Relaxed structures from a DFT study of gaseous SnCl2; name: tin dichloride

They can include metastable forms and fragments. An ion may have rearranged or come apart. Learned potentials proposed many of the starting structures.

The cation of SnCl2 (2 Cl and 1 Sn atoms, charge +1, doublet), relaxed in ωB97X-D3(BJ):
3
pbc="F F F"
Sn 0.305 0.648 0.257
Cl -1.792 0.061 0.846
Cl 1.487 -0.708 -1.103

The anion of SnCl2 (2 Cl and 1 Sn atoms, charge -1, doublet), relaxed in ωB97X-D3(BJ):
3
pbc="F F F"
Sn -0.319 0.383 -0.976
Cl -1.538 0.134 1.17
Cl 1.857 -0.516 -0.194
